Relaxed point defects in Ga2PAs (Pmc21)

Each is one defect in a periodic cell, named by the atoms that it adds and removes. Nearby atoms may have rearranged, and its site needn't be the most stable one. Unless it was free, the lattice is the bulk crystal's, which may come from another functional.

One interstitial P atom (As12Ga24P13, charge -3), loosely relaxed in r2SCAN+rVV10:
49
Lattice="3.9025 -6.7652 6.4388 3.9025 -6.7652 -6.4388 7.805 6.7652 0" pbc="T T T"
P 7.858 -4.497 -4.094
As 9.833 -1.141 -4.079
As 5.913 -7.928 -4.033
P 4.02 -4.479 -4.012
Ga 5.937 -5.59 -3.278
Ga 9.795 -5.638 -3.348
Ga 7.824 -2.26 -3.25
Ga 3.914 -2.267 -3.223
Ga 11.738 -2.32 -3.189
Ga 10.018 1.102 -3.137
As 9.749 -5.67 -0.921
P 7.793 -2.269 -0.893
As 5.845 1.159 -0.948
P 7.815 4.466 -0.863
P 7.843 -9.045 -0.829
As 5.908 -5.596 -0.827
As 13.59 -5.555 -0.763
P 3.9 -2.274 -0.846
P 11.769 -2.277 -0.831
As 9.827 1.032 -0.732
Ga 9.82 -7.96 -0.142
Ga 5.886 -7.911 -0.081
Ga 13.686 -7.924 -0.114
Ga 5.865 -1.153 -0.146
Ga 3.927 -4.48 0.05
Ga 1.943 -1.229 -0.028
Ga 3.901 2.282 -0.032
Ga 7.831 2.271 -0.035
Ga 7.753 -11.228 0.086
Ga 9.779 -1.333 0.136
Ga 7.865 -4.438 0.199
Ga 11.585 -4.422 0.231
P 9.636 -3.539 1.517
As 9.765 -7.857 2.315
As 5.981 -1.168 2.303
P 7.766 2.301 2.339
As 5.754 -8.043 2.375
P 3.839 -4.426 2.419
P 7.326 -4.787 2.547
P 11.994 -4.74 2.563
As 9.795 -0.845 2.558
Ga 9.651 -5.462 2.986
Ga 7.949 -2.51 3.081
Ga 11.597 -2.493 3.163
Ga 4.026 -2.263 3.24
Ga 5.491 -5.815 3.302
Ga 9.709 1.404 3.255
P 7.862 -2.312 5.515
As 5.767 -5.68 5.702

One interstitial P atom (As12Ga24P13, charge +2, atomic moments summing to 0.6 μB), loosely relaxed in r2SCAN+rVV10:
49
Lattice="3.9025 -6.7652 6.4388 3.9025 -6.7652 -6.4388 7.805 6.7652 0" pbc="T T T"
As 5.899 -7.892 -4.087
P 3.877 -4.493 -4.067
P 7.761 -4.506 -3.967
As 9.754 -1.129 -3.979
Ga 5.793 -5.602 -3.275
Ga 11.776 -2.319 -3.33
Ga 9.725 1.235 -3.338
Ga 9.687 -5.611 -3.2
Ga 3.876 -2.322 -3.174
Ga 7.819 -2.313 -3.114
P 12.137 -2.407 -1.006
As 9.747 1.325 -0.894
P 7.923 -9.04 -0.803
As 5.738 -5.688 -0.838
As 13.623 -5.658 -0.814
As 9.693 -5.637 -0.771
P 3.905 -2.252 -0.82
As 5.788 1.145 -0.801
P 7.817 4.466 -0.799
P 7.627 -2.34 -0.676
Ga 10.467 -0.887 -0.593
Ga 1.959 -1.183 -0.074
Ga 7.776 -11.24 0.018
Ga 13.69 -7.969 -0.008
Ga 6.045 -7.946 0.002
Ga 9.825 -7.944 0.033
Ga 11.644 -4.474 0.046
Ga 7.658 -4.616 0.088
Ga 3.905 -4.396 0.08
Ga 5.756 -1.117 0.05
Ga 3.854 2.281 0.108
Ga 7.712 2.269 0.062
P 9.365 -2.443 0.668
As 5.81 -7.936 2.42
P 3.863 -4.512 2.425
P 11.635 -4.513 2.395
P 7.72 2.23 2.397
As 9.749 -7.923 2.476
P 7.711 -4.561 2.452
As 5.814 -1.146 2.465
As 9.613 -1.168 2.566
Ga 5.782 -5.639 3.223
Ga 9.69 -5.611 3.197
Ga 9.685 1.248 3.183
Ga 3.87 -2.317 3.292
Ga 11.661 -2.346 3.276
Ga 7.648 -2.402 3.398
As 5.824 -5.639 5.646
P 7.826 -2.289 5.726

One interstitial P atom (As12Ga24P13, charge -2, atomic moments summing to 0.6 μB), loosely relaxed in r2SCAN+rVV10:
49
Lattice="3.9025 -6.7652 6.4388 3.9025 -6.7652 -6.4388 7.805 6.7652 0" pbc="T T T"
P 7.861 -4.499 -4.085
As 9.819 -1.14 -4.069
As 5.899 -7.924 -4.038
P 4.04 -4.481 -4.029
Ga 5.942 -5.599 -3.282
Ga 9.795 -5.624 -3.333
Ga 3.928 -2.276 -3.22
Ga 7.823 -2.273 -3.232
Ga 11.728 -2.326 -3.186
Ga 10.021 1.124 -3.177
As 9.739 -5.676 -0.894
P 7.782 -2.274 -0.867
As 5.849 1.163 -0.92
P 7.823 -9.052 -0.839
As 5.869 -5.629 -0.838
As 13.607 -5.575 -0.77
P 3.902 -2.274 -0.849
P 11.724 -2.302 -0.818
As 9.815 1.053 -0.763
P 7.815 4.473 -0.834
Ga 9.792 -7.972 -0.122
Ga 5.858 -7.944 -0.084
Ga 13.674 -7.935 -0.097
Ga 5.852 -1.151 -0.127
Ga 3.918 -4.47 0.039
Ga 1.953 -1.207 -0.04
Ga 3.901 2.287 -0.022
Ga 7.832 2.274 -0.019
Ga 7.772 -11.235 0.063
Ga 7.82 -4.465 0.125
Ga 9.756 -1.296 0.103
Ga 11.599 -4.459 0.197
P 9.61 -3.559 1.591
As 9.771 -7.862 2.331
As 5.966 -1.152 2.319
As 5.781 -8.038 2.369
P 3.856 -4.414 2.403
P 7.79 2.282 2.357
P 7.398 -4.747 2.499
P 11.98 -4.699 2.538
As 9.807 -0.89 2.547
Ga 9.689 -5.49 3.034
Ga 7.916 -2.466 3.125
Ga 5.53 -5.797 3.235
Ga 11.643 -2.458 3.222
Ga 4.009 -2.253 3.235
Ga 9.751 1.385 3.247
P 7.845 -2.306 5.534
As 5.791 -5.666 5.648

One interstitial P atom (As12Ga24P13, charge -4, atomic moments summing to 0.5 μB), relaxed in r2SCAN+rVV10:
49
Lattice="3.9025 -6.7652 6.4388 3.9025 -6.7652 -6.4388 7.805 6.7652 0" pbc="T T T"
P 7.868 -4.488 -4.105
As 9.84 -1.136 -4.07
As 5.913 -7.912 -4.037
P 4.025 -4.479 -4.01
Ga 5.952 -5.576 -3.277
Ga 9.801 -5.637 -3.345
Ga 3.91 -2.266 -3.226
Ga 7.816 -2.251 -3.247
Ga 11.744 -2.308 -3.175
Ga 10.03 1.096 -3.112
As 5.843 1.151 -0.964
As 9.756 -5.673 -0.923
P 7.781 -2.256 -0.901
P 7.797 4.453 -0.868
P 7.851 -9.055 -0.833
As 5.917 -5.6 -0.823
As 13.589 -5.563 -0.753
P 3.888 -2.28 -0.849
P 11.778 -2.27 -0.831
As 9.836 1.018 -0.71
Ga 5.849 -1.165 -0.159
Ga 9.819 -7.97 -0.149
Ga 5.892 -7.927 -0.084
Ga 13.678 -7.942 -0.106
Ga 1.926 -1.251 -0.031
Ga 3.904 2.264 -0.037
Ga 7.829 2.256 -0.033
Ga 7.756 -11.239 0.089
Ga 3.928 -4.487 0.056
Ga 7.866 -4.429 0.196
Ga 11.604 -4.415 0.245
Ga 9.78 -1.355 0.155
P 9.654 -3.534 1.512
As 9.757 -7.854 2.306
As 5.982 -1.16 2.289
P 7.767 2.321 2.345
As 5.745 -8.045 2.366
P 3.829 -4.41 2.417
P 7.299 -4.768 2.535
P 12.025 -4.74 2.578
As 9.803 -0.817 2.574
Ga 9.646 -5.454 2.963
Ga 7.957 -2.503 3.076
Ga 11.587 -2.501 3.158
Ga 4.029 -2.252 3.237
Ga 5.476 -5.813 3.3
Ga 9.701 1.425 3.262
P 7.855 -2.322 5.508
As 5.765 -5.692 5.7

One interstitial As atom (As13Ga24P12, charge +1), loosely relaxed in r2SCAN+rVV10:
49
Lattice="3.9025 -6.7652 6.4388 3.9025 -6.7652 -6.4388 7.805 6.7652 0" pbc="T T T"
As 5.9 -7.949 -4.067
P 7.805 -4.605 -4.06
P 3.892 -4.512 -4.059
As 6.066 -1.409 -4.006
As 9.861 -1.161 -4.048
Ga 5.807 -5.641 -3.349
Ga 9.687 -5.645 -3.201
Ga 8.013 -2.444 -3.221
Ga 3.992 -2.349 -3.151
Ga 11.779 -2.339 -3.175
Ga 9.816 1.131 -3.235
As 5.73 -5.655 -0.923
P 7.885 -2.077 -0.899
As 5.839 1.162 -0.874
P 7.866 -9.016 -0.819
As 13.645 -5.64 -0.824
P 3.969 -2.263 -0.797
P 11.794 -2.256 -0.812
As 9.736 1.147 -0.799
P 7.865 4.48 -0.789
As 9.733 -5.574 -0.647
Ga 7.491 -4.207 -0.252
Ga 2.005 -1.18 -0.059
Ga 7.779 -11.207 0.023
Ga 9.858 -8.011 -0.02
Ga 5.94 -7.922 -0.021
Ga 13.739 -7.939 -0.039
Ga 9.877 -1.154 -0.023
Ga 5.882 -1.104 -0.033
Ga 3.9 2.297 0.005
Ga 3.859 -4.446 0.052
Ga 11.762 -4.423 0.078
Ga 7.775 2.287 0.066
As 8.281 -5.916 1.576
P 7.049 -4.078 2.088
As 5.925 -7.919 2.426
P 3.716 -4.513 2.407
P 11.831 -4.508 2.413
As 9.845 -1.18 2.408
As 5.899 -1.121 2.441
P 7.72 2.223 2.456
Ga 10.094 -5.837 3.166
Ga 5.6 -5.613 3.194
Ga 9.64 1.124 3.186
Ga 3.941 -2.322 3.258
Ga 7.89 -2.264 3.274
Ga 11.781 -2.342 3.305
As 5.83 -5.62 5.613
P 7.898 -2.277 5.617

One interstitial As atom (As13Ga24P12, charge +3), relaxed in r2SCAN+rVV10:
49
Lattice="3.9025 -6.7652 6.4388 3.9025 -6.7652 -6.4388 7.805 6.7652 0" pbc="T T T"
As 5.883 -7.909 -4.054
P 3.898 -4.53 -4.034
P 7.764 -4.494 -3.993
As 9.738 -1.177 -4.045
Ga 9.754 1.139 -3.288
Ga 5.829 -5.6 -3.239
Ga 9.676 -5.571 -3.194
Ga 3.885 -2.344 -3.221
Ga 11.723 -2.257 -3.216
Ga 7.78 -2.295 -3.15
P 3.786 -2.34 -0.865
P 11.823 -2.328 -0.873
P 7.796 4.656 -0.875
P 7.842 -9.03 -0.798
As 5.853 -5.616 -0.818
As 9.757 -5.612 -0.783
As 13.678 -5.609 -0.798
P 7.788 -2.259 -0.763
As 5.831 1.147 -0.785
As 9.751 1.131 -0.807
Ga 5.909 -7.916 -0.065
Ga 5.668 -1.269 -0.109
Ga 9.915 -1.276 -0.14
Ga 7.802 2.518 -0.081
Ga 7.832 -11.226 0.049
Ga 9.77 -7.926 -0.027
Ga 13.627 -7.9 -0.043
Ga 11.723 -4.487 0.048
Ga 1.966 -1.117 -0.047
Ga 3.913 -4.49 0.068
Ga 7.796 -4.47 0.086
Ga 3.888 2.345 0.098
As 7.808 0.023 1.063
As 5.865 -7.903 2.369
As 9.744 -7.927 2.415
P 3.953 -4.513 2.41
P 7.809 -4.537 2.437
P 11.697 -4.533 2.405
As 9.765 -1.151 2.387
As 5.852 -1.147 2.402
P 7.815 2.193 2.353
Ga 5.872 -5.62 3.207
Ga 9.761 -5.631 3.177
Ga 11.811 -2.361 3.231
Ga 9.835 1.195 3.231
Ga 3.827 -2.374 3.312
Ga 7.811 -2.379 3.314
As 5.884 -5.597 5.631
P 7.813 -2.251 5.653

One interstitial As atom (As13Ga24P12, charge -1), loosely relaxed in r2SCAN+rVV10:
49
Lattice="3.9025 -6.7652 6.4388 3.9025 -6.7652 -6.4388 7.805 6.7652 0" pbc="T T T"
P 3.631 -5.586 -4.601
As 5.04 -3.827 -4.215
As 5.899 -7.82 -3.974
P 8.089 -4.559 -3.971
As 9.646 -1.203 -4.007
Ga 9.597 1.16 -3.296
Ga 10.013 -5.566 -3.23
Ga 7.749 -2.383 -3.169
Ga 11.711 -2.208 -3.206
Ga 6.202 -5.567 -3.068
Ga 3.977 -2.098 -3.021
As 13.45 -5.682 -1.026
As 9.753 1.203 -0.854
P 7.792 -9.052 -0.794
As 9.751 -5.634 -0.797
P 7.79 -2.251 -0.811
P 11.701 -2.23 -0.838
As 5.844 1.203 -0.786
P 7.793 4.587 -0.794
As 5.882 -5.62 -0.7
P 3.898 -2.17 -0.7
Ga 7.6 -11.336 -0.215
Ga 9.749 -1.136 -0.095
Ga 5.862 -7.959 -0.019
Ga 13.616 -7.9 -0.011
Ga 3.908 -4.403 0.03
Ga 11.668 -4.42 0.031
Ga 1.917 -1.066 0.03
Ga 5.891 -1.112 0.003
Ga 7.796 2.378 0.006
Ga 9.731 -7.958 0.052
Ga 7.84 -4.423 0.075
Ga 3.856 2.319 0.129
P 7.925 2.374 2.342
As 5.903 -7.899 2.417
P 3.973 -4.482 2.399
P 7.848 -4.455 2.426
P 11.688 -4.36 2.398
As 5.91 -1.107 2.446
As 9.762 -1.125 2.351
As 9.832 -7.7 2.481
Ga 9.789 1.193 3.023
Ga 5.926 -5.587 3.152
Ga 9.811 -5.436 3.226
Ga 3.919 -2.279 3.271
Ga 7.827 -2.286 3.306
Ga 11.73 -2.19 3.283
As 5.843 -5.583 5.578
P 7.778 -2.271 5.678

One interstitial As atom (As13Ga24P12, charge -3), relaxed in r2SCAN+rVV10:
49
Lattice="3.9025 -6.7652 6.4388 3.9025 -6.7652 -6.4388 7.805 6.7652 0" pbc="T T T"
P 7.841 -4.462 -4.089
As 9.814 -1.115 -4.087
As 5.891 -7.894 -4.036
P 4.007 -4.444 -4.014
Ga 5.922 -5.556 -3.29
Ga 9.777 -5.596 -3.335
Ga 11.717 -2.279 -3.183
Ga 3.885 -2.237 -3.221
Ga 7.803 -2.223 -3.243
Ga 10.019 1.122 -3.149
As 9.731 -5.626 -0.904
P 7.771 -2.236 -0.887
As 5.824 1.187 -0.93
P 7.79 4.492 -0.871
P 7.817 -9.009 -0.832
As 5.866 -5.579 -0.839
As 13.601 -5.53 -0.786
P 11.733 -2.255 -0.824
P 3.877 -2.242 -0.845
As 9.813 1.085 -0.745
Ga 5.851 -7.892 -0.086
Ga 9.791 -7.92 -0.142
Ga 13.666 -7.897 -0.124
Ga 5.842 -1.126 -0.14
Ga 1.916 -1.203 -0.028
Ga 3.873 2.31 -0.029
Ga 7.812 2.305 -0.037
Ga 7.741 -11.186 0.089
Ga 3.909 -4.44 0.06
Ga 9.753 -1.246 0.131
Ga 7.788 -4.429 0.19
Ga 11.636 -4.428 0.215
As 9.625 -3.492 1.542
As 9.737 -7.841 2.315
As 5.95 -1.119 2.308
P 7.736 2.349 2.336
As 5.726 -8.021 2.368
P 3.826 -4.383 2.422
P 7.282 -4.76 2.554
P 11.993 -4.736 2.566
As 9.768 -0.781 2.569
Ga 9.617 -5.474 3.019
Ga 7.885 -2.459 3.114
Ga 11.578 -2.476 3.159
Ga 4.005 -2.221 3.241
Ga 9.683 1.468 3.234
Ga 5.454 -5.8 3.302
P 7.833 -2.279 5.524
As 5.742 -5.653 5.702

One interstitial As atom (As13Ga24P12, charge +2, atomic moments summing to 0.6 μB), loosely relaxed in r2SCAN+rVV10:
49
Lattice="3.9025 -6.7652 6.4388 3.9025 -6.7652 -6.4388 7.805 6.7652 0" pbc="T T T"
As 5.868 -7.878 -4.043
P 3.897 -4.521 -4.026
P 7.791 -4.516 -4.024
As 9.751 -1.148 -4.034
Ga 9.737 1.153 -3.278
Ga 5.845 -5.583 -3.247
Ga 9.733 -5.548 -3.22
Ga 3.893 -2.335 -3.21
Ga 7.805 -2.331 -3.209
Ga 11.728 -2.239 -3.158
P 3.793 -2.342 -0.851
P 7.797 4.646 -0.872
P 7.836 -9.031 -0.806
As 5.832 -5.636 -0.819
As 9.776 -5.644 -0.796
As 13.669 -5.605 -0.797
P 7.809 -2.365 -0.844
P 11.808 -2.298 -0.817
As 5.857 1.114 -0.785
As 9.719 1.125 -0.793
Ga 5.746 -1.349 -0.131
Ga 9.85 -1.305 -0.122
Ga 9.781 -7.953 -0.033
Ga 5.906 -7.925 -0.041
Ga 13.636 -7.898 -0.034
Ga 1.961 -1.12 -0.037
Ga 7.791 2.533 0.015
Ga 7.824 -11.224 0.052
Ga 3.894 -4.503 0.075
Ga 7.8 -4.532 0.062
Ga 11.718 -4.473 0.051
Ga 3.901 2.313 0.081
As 7.771 0.007 0.983
As 5.875 -7.892 2.386
As 9.757 -7.931 2.41
P 3.931 -4.505 2.418
P 7.814 -4.535 2.427
P 11.699 -4.503 2.411
As 5.858 -1.149 2.404
As 9.756 -1.126 2.396
P 7.805 2.331 2.411
Ga 5.865 -5.604 3.201
Ga 9.776 -5.629 3.171
Ga 11.776 -2.318 3.226
Ga 9.777 1.229 3.218
Ga 7.817 -2.365 3.3
Ga 3.829 -2.343 3.291
As 5.878 -5.6 5.628
P 7.829 -2.275 5.648

One interstitial As atom (As13Ga24P12, charge -2, atomic moments summing to 0.6 μB), loosely relaxed in r2SCAN+rVV10:
49
Lattice="3.9025 -6.7652 6.4388 3.9025 -6.7652 -6.4388 7.805 6.7652 0" pbc="T T T"
P 7.843 -4.462 -4.078
As 9.8 -1.112 -4.075
As 5.879 -7.893 -4.044
P 4.025 -4.448 -4.038
Ga 5.924 -5.567 -3.298
Ga 9.775 -5.581 -3.313
Ga 11.709 -2.288 -3.18
Ga 3.904 -2.249 -3.217
Ga 7.802 -2.235 -3.221
Ga 10.013 1.151 -3.195
As 5.821 -5.611 -0.856
As 9.719 -5.626 -0.87
P 7.767 -2.247 -0.855
As 5.825 1.187 -0.902
P 7.806 -9.016 -0.84
As 13.614 -5.549 -0.793
P 11.703 -2.27 -0.811
P 3.879 -2.24 -0.848
As 9.795 1.102 -0.78
P 7.789 4.497 -0.84
Ga 5.838 -7.92 -0.084
Ga 9.767 -7.928 -0.119
Ga 13.653 -7.906 -0.106
Ga 5.833 -1.129 -0.122
Ga 3.892 -4.432 0.04
Ga 1.924 -1.18 -0.044
Ga 3.874 2.315 -0.018
Ga 7.81 2.305 -0.019
Ga 7.763 -11.199 0.058
Ga 7.739 -4.458 0.118
Ga 9.741 -1.215 0.101
Ga 11.641 -4.449 0.183
As 9.595 -3.499 1.62
As 9.746 -7.843 2.334
As 5.941 -1.102 2.324
As 5.756 -8.023 2.367
P 3.845 -4.367 2.399
P 7.762 2.325 2.357
P 7.339 -4.731 2.502
P 11.964 -4.695 2.54
As 9.782 -0.818 2.56
Ga 9.64 -5.498 3.07
Ga 7.859 -2.423 3.149
Ga 5.484 -5.79 3.234
Ga 11.621 -2.436 3.221
Ga 3.994 -2.21 3.236
Ga 9.732 1.452 3.227
P 7.817 -2.273 5.543
As 5.77 -5.64 5.644

One interstitial As atom (As13Ga24P12, charge -4, atomic moments summing to 0.5 μB), relaxed in r2SCAN+rVV10:
49
Lattice="3.9025 -6.7652 6.4388 3.9025 -6.7652 -6.4388 7.805 6.7652 0" pbc="T T T"
P 7.853 -4.448 -4.096
As 9.824 -1.111 -4.081
As 5.894 -7.875 -4.036
P 4.016 -4.447 -4.018
Ga 9.785 -5.595 -3.333
Ga 5.94 -5.54 -3.284
Ga 11.726 -2.269 -3.168
Ga 3.883 -2.241 -3.225
Ga 7.799 -2.213 -3.235
Ga 10.031 1.118 -3.136
As 9.733 -5.627 -0.908
P 7.764 -2.229 -0.888
As 5.82 1.182 -0.944
P 7.778 4.485 -0.878
P 7.829 -9.018 -0.836
As 5.873 -5.588 -0.833
As 13.595 -5.536 -0.779
P 3.872 -2.248 -0.849
P 11.735 -2.248 -0.822
As 9.819 1.077 -0.733
Ga 9.791 -7.927 -0.151
Ga 5.832 -1.136 -0.156
Ga 5.857 -7.916 -0.089
Ga 13.661 -7.912 -0.12
Ga 1.907 -1.224 -0.028
Ga 3.874 2.291 -0.028
Ga 7.81 2.295 -0.035
Ga 7.744 -11.201 0.085
Ga 3.91 -4.446 0.062
Ga 9.752 -1.255 0.148
Ga 7.784 -4.423 0.194
Ga 11.643 -4.421 0.231
As 9.636 -3.484 1.547
As 9.732 -7.839 2.306
As 5.956 -1.111 2.29
P 7.737 2.369 2.339
As 5.719 -8.028 2.359
P 3.812 -4.364 2.415
P 7.25 -4.742 2.549
P 12.017 -4.739 2.576
As 9.774 -0.751 2.584
Ga 9.606 -5.47 3.005
Ga 7.892 -2.452 3.111
Ga 11.569 -2.485 3.155
Ga 4.011 -2.21 3.237
Ga 9.676 1.491 3.24
Ga 5.429 -5.803 3.298
P 7.826 -2.29 5.523
As 5.743 -5.668 5.698

One interstitial Ga atom (As12Ga25P12, charge +3), loosely relaxed in r2SCAN+rVV10:
49
Lattice="3.9025 -6.7652 6.4388 3.9025 -6.7652 -6.4388 7.805 6.7652 0" pbc="T T T"
As 5.866 -7.912 -4.008
P 3.919 -4.508 -4.036
P 7.797 -4.509 -4.005
As 9.731 -1.167 -4.027
Ga 5.862 -5.605 -3.264
Ga 9.857 1.104 -3.255
Ga 9.733 -5.588 -3.245
Ga 7.792 -2.33 -3.156
Ga 11.714 -2.284 -3.179
Ga 3.905 -2.333 -3.131
P 7.821 -9.019 -0.794
As 5.807 -5.653 -0.818
As 13.747 -5.66 -0.82
As 9.771 -5.626 -0.791
P 3.923 -2.249 -0.784
P 7.8 -2.238 -0.791
P 11.736 -2.25 -0.815
As 9.758 1.216 -0.817
P 7.835 4.519 -0.751
As 5.868 1.149 -0.734
Ga 11.812 -4.495 -0.06
Ga 9.772 -1.088 -0.149
Ga 7.868 -11.197 0.043
Ga 13.676 -7.958 -0.019
Ga 5.884 -7.949 -0.015
Ga 9.754 -7.942 0.008
Ga 7.733 -4.487 -0.028
Ga 1.988 -1.153 -0.008
Ga 5.847 -1.161 0.009
Ga 3.913 -4.424 0.055
Ga 3.917 2.323 0.081
Ga 7.805 2.331 0.064
Ga 9.721 -3.431 1.429
As 9.742 -7.952 2.433
As 5.887 -7.937 2.41
P 3.905 -4.497 2.407
P 11.67 -4.509 2.426
As 9.755 -1.173 2.438
As 5.825 -1.136 2.437
P 7.776 2.268 2.419
P 7.795 -4.515 2.486
Ga 5.762 -5.674 3.228
Ga 9.737 1.318 3.203
Ga 9.742 -5.715 3.307
Ga 3.892 -2.308 3.299
Ga 7.708 -2.286 3.37
Ga 11.783 -2.286 3.357
As 5.899 -5.619 5.651
P 7.811 -2.248 5.691

One interstitial Ga atom (As12Ga25P12, charge +1), relaxed in r2SCAN+rVV10:
49
Lattice="3.9025 -6.7652 6.4388 3.9025 -6.7652 -6.4388 7.805 6.7652 0" pbc="T T T"
As 5.855 -7.918 -4.064
P 7.721 -4.479 -4.08
P 3.891 -4.507 -4.047
As 9.753 -1.161 -4.041
Ga 5.817 -5.618 -3.284
Ga 9.649 -5.526 -3.344
Ga 9.755 1.156 -3.282
Ga 3.891 -2.315 -3.199
Ga 7.791 -2.306 -3.194
Ga 11.716 -2.31 -3.193
As 5.834 -5.631 -0.854
P 7.795 -9.019 -0.836
As 9.714 -5.588 -0.835
As 13.715 -5.602 -0.827
P 3.9 -2.253 -0.847
P 7.805 -2.259 -0.834
P 11.724 -2.254 -0.834
As 9.767 1.143 -0.836
As 5.862 1.153 -0.84
P 7.831 4.49 -0.831
Ga 5.854 -7.927 -0.056
Ga 1.959 -1.173 -0.063
Ga 5.85 -1.162 -0.089
Ga 9.763 -1.17 -0.081
Ga 7.861 -11.186 0.046
Ga 13.704 -7.961 -0.035
Ga 9.726 -7.943 -0.039
Ga 3.909 -4.44 -0.008
Ga 7.743 -4.444 0.006
Ga 11.716 -4.427 0.034
Ga 3.894 2.28 0.005
Ga 7.819 2.3 0.019
P 7.806 -4.608 2.346
As 5.846 -7.929 2.381
As 9.75 -7.92 2.391
P 3.983 -4.46 2.352
P 11.707 -4.526 2.391
As 9.784 -1.169 2.371
As 5.848 -1.146 2.365
P 7.816 2.266 2.389
Ga 9.88 1.224 3.097
Ga 5.851 -5.635 3.162
Ga 9.774 -5.622 3.159
Ga 7.805 -2.455 3.162
Ga 3.902 -2.29 3.247
Ga 11.723 -2.339 3.249
Ga 7.807 -0.02 4.271
As 5.85 -5.633 5.595
P 7.806 -2.282 5.591

One interstitial Ga atom (As12Ga25P12, charge +2, atomic moments summing to 0.7 μB), relaxed in r2SCAN+rVV10:
49
Lattice="3.9025 -6.7652 6.4388 3.9025 -6.7652 -6.4388 7.805 6.7652 0" pbc="T T T"
As 5.863 -7.918 -4.011
P 3.918 -4.506 -4.022
P 7.804 -4.513 -4.001
As 9.742 -1.156 -4.014
Ga 5.859 -5.612 -3.263
Ga 9.751 -5.594 -3.243
Ga 7.802 -2.328 -3.155
Ga 11.709 -2.297 -3.17
Ga 9.825 1.134 -3.247
Ga 3.904 -2.332 -3.136
P 7.813 -9.024 -0.792
As 5.791 -5.663 -0.821
As 13.742 -5.654 -0.809
As 9.762 -5.638 -0.792
P 3.916 -2.251 -0.785
P 7.797 -2.252 -0.788
P 11.721 -2.261 -0.799
As 5.863 1.148 -0.75
As 9.757 1.22 -0.813
P 7.821 4.513 -0.765
Ga 9.762 -1.072 -0.105
Ga 5.869 -7.955 -0.014
Ga 13.67 -7.952 -0.01
Ga 9.754 -7.946 -0.002
Ga 7.713 -4.508 -0.021
Ga 11.807 -4.51 -0.026
Ga 1.972 -1.168 -0.007
Ga 5.849 -1.164 -0.002
Ga 7.852 -11.201 0.062
Ga 3.912 -4.425 0.065
Ga 3.911 2.314 0.079
Ga 7.801 2.329 0.071
Ga 9.745 -3.403 1.345
As 9.748 -7.951 2.431
As 5.884 -7.921 2.418
P 3.919 -4.492 2.417
P 7.796 -4.519 2.448
P 11.709 -4.52 2.433
As 5.835 -1.14 2.434
P 7.792 2.267 2.428
As 9.758 -1.109 2.453
Ga 5.795 -5.645 3.233
Ga 9.759 1.283 3.211
Ga 9.752 -5.694 3.274
Ga 3.898 -2.307 3.295
Ga 7.741 -2.284 3.345
Ga 11.766 -2.283 3.335
As 5.88 -5.624 5.658
P 7.812 -2.257 5.681

One P vacancy (As24Ga48P23, charge +3), relaxed in r2SCAN+rVV10:
95
Lattice="11.7074 -6.7652 0 11.7074 6.7652 0 0 -6.7652 12.8777" pbc="T T T"
Ga 7.762 -4.437 0.015
Ga 15.66 -4.438 0.012
Ga 7.811 2.304 0.022
Ga 11.709 2.295 0.036
Ga 15.611 2.303 0.024
P 7.74 -4.462 2.382
P 15.676 -4.462 2.38
As 1.929 -1.193 2.371
As 21.483 -1.199 2.369
As 5.852 -1.146 2.399
As 9.696 -1.149 2.367
As 13.716 -1.148 2.366
As 17.562 -1.15 2.397
P 7.819 2.262 2.385
P 11.707 2.26 2.401
P 15.596 2.261 2.387
Ga 5.907 1.163 3.194
Ga 9.756 1.201 3.194
Ga 13.656 1.201 3.192
Ga 17.509 1.159 3.191
Ga 9.317 -5.835 3.319
Ga 14.103 -5.834 3.324
Ga 3.921 -2.326 3.269
Ga 7.771 -2.298 3.319
Ga 15.642 -2.296 3.316
Ga 19.49 -2.325 3.275
Ga 11.707 4.431 3.32
Ga 11.706 -1.815 3.416
As 5.846 -5.615 5.62
As 17.572 -5.62 5.625
P 3.906 -2.264 5.618
P 19.506 -2.262 5.623
As 9.754 1.153 5.629
As 13.665 1.155 5.627
P 11.711 -9.035 5.656
As 9.732 -5.631 5.651
As 13.682 -5.632 5.656
P 7.797 -2.256 5.654
P 15.618 -2.257 5.65
P 11.707 -2.215 5.679
Ga 9.75 -7.974 6.412
Ga 13.668 -7.974 6.416
Ga 11.706 -4.448 6.433
Ga 5.84 -1.167 6.407
Ga 17.569 -1.161 6.407
Ga 9.721 -1.144 6.43
Ga 13.696 -1.144 6.43
Ga 3.906 -4.451 6.48
Ga 19.513 -4.455 6.48
Ga 7.771 -4.444 6.503
Ga 15.648 -4.445 6.501
Ga 11.709 2.292 6.489
As 5.856 -7.908 8.84
As 9.739 -7.905 8.841
As 13.677 -7.9 8.845
As 17.561 -7.906 8.841
P 3.912 -4.498 8.84
P 11.708 -4.499 8.797
P 15.615 -4.502 8.847
P 19.507 -4.495 8.84
P 11.709 -11.267 8.858
P 7.802 -4.495 8.85
As 9.749 -1.147 8.859
As 13.665 -1.146 8.859
Ga 11.709 -9.04 9.638
Ga 1.971 -5.589 9.584
Ga 5.857 -5.592 9.604
Ga 9.756 -5.582 9.59
Ga 13.658 -5.578 9.594
Ga 17.563 -5.592 9.607
Ga 21.447 -5.59 9.584
Ga 7.796 -9.071 9.693
Ga 15.621 -9.071 9.687
Ga 7.794 -2.303 9.698
Ga 11.707 -2.307 9.676
Ga 15.622 -2.307 9.69
P 11.71 -8.958 12.035
As 5.87 -5.625 12.046
As 9.763 -5.604 12.035
As 13.656 -5.602 12.041
As 17.552 -5.625 12.048
P 11.712 -2.283 12.045
P 7.794 -9.016 12.059
P 15.623 -9.019 12.054
As 2.018 -5.651 12.07
As 21.403 -5.648 12.071
P 7.795 -2.265 12.062
P 15.622 -2.269 12.053
Ga 11.712 -11.225 12.375
Ga 5.847 -7.93 12.832
Ga 9.732 -7.913 12.791
Ga 13.689 -7.914 12.789
Ga 17.566 -7.932 12.833
Ga 9.76 -1.214 12.795
Ga 13.662 -1.216 12.798
